Relaxed crystal structures

AlHTe (Cmc21), relaxed in r2SCAN:
{"group": "Cmc2_1", "cell": {"a": 4.15, "b": 12.836, "c": 5.342}, "sites": [["Al", "4a", 0, 0.3347, 0], ["Te", "4a", 0, 0.1436, 0.8086], ["H", "4a", 0, 0.4237, 0.796]]}

AlHTe (P213), relaxed in r2SCAN:
{"group": "P2_13", "cell": {"a": 6.607}, "sites": [["Al", "4a", 0.1748, 0.1748, 0.1748], ["Te", "4a", 0.7105, 0.7105, 0.7105], ["H", "4a", 0.3125, 0.3125, 0.3125]]}

AlHTe (Fdd2), relaxed in r2SCAN:
{"group": "Fdd2", "cell": {"a": 14.389, "b": 13.12, "c": 6.631}, "sites": [["Al", "16b", 0.038, 0.8415, 0.877], ["Te", "16b", 0.957, 0.8494, 0.2376], ["H", "16b", -0.0206, 0.9084, 0.7264]]}

SiTeS (I212121), relaxed in r2SCAN:
{"group": "I2_12_12_1", "cell": {"a": 6.343, "b": 5.756, "c": 9.447}, "sites": [["Si", "4c", 0, 0.25, 0.1349], ["S", "4a", 0.8116, 0, 0.25], ["Te", "4b", 0.25, 0.9958, 0]]}

SiTeS (R-3), relaxed in r2SCAN:
{"group": "R-3", "cell": {"a": 15.01, "c": 9.647}, "sites": [["Si", "18f", 0.4308, 0.4118, 0.0735], ["Te", "18f", 0.4356, 0.4072, 0.3351], ["S", "18f", 0.5859, 0.4641, 1.0074]]}

AlHTe (R-3), relaxed in r2SCAN:
{"group": "R-3", "cell": {"a": 15.179, "c": 6.87}, "sites": [["Al", "18f", 0.5475, 0.6227, 0.0687], ["Te", "18f", 0.365, 0.4932, 0.9219], ["H", "18f", 0.6083, 0.7117, 0.9173]]}

AlHTe (I4122), relaxed in r2SCAN:
{"group": "I4_122", "cell": {"a": 6.117, "c": 18.998}, "sites": [["Al", "8c", 0, 0, 0.0684], ["Te", "8f", 0.2818, 0.25, 0.125], ["H", "8e", 0.8671, 0.1329, 0]]}
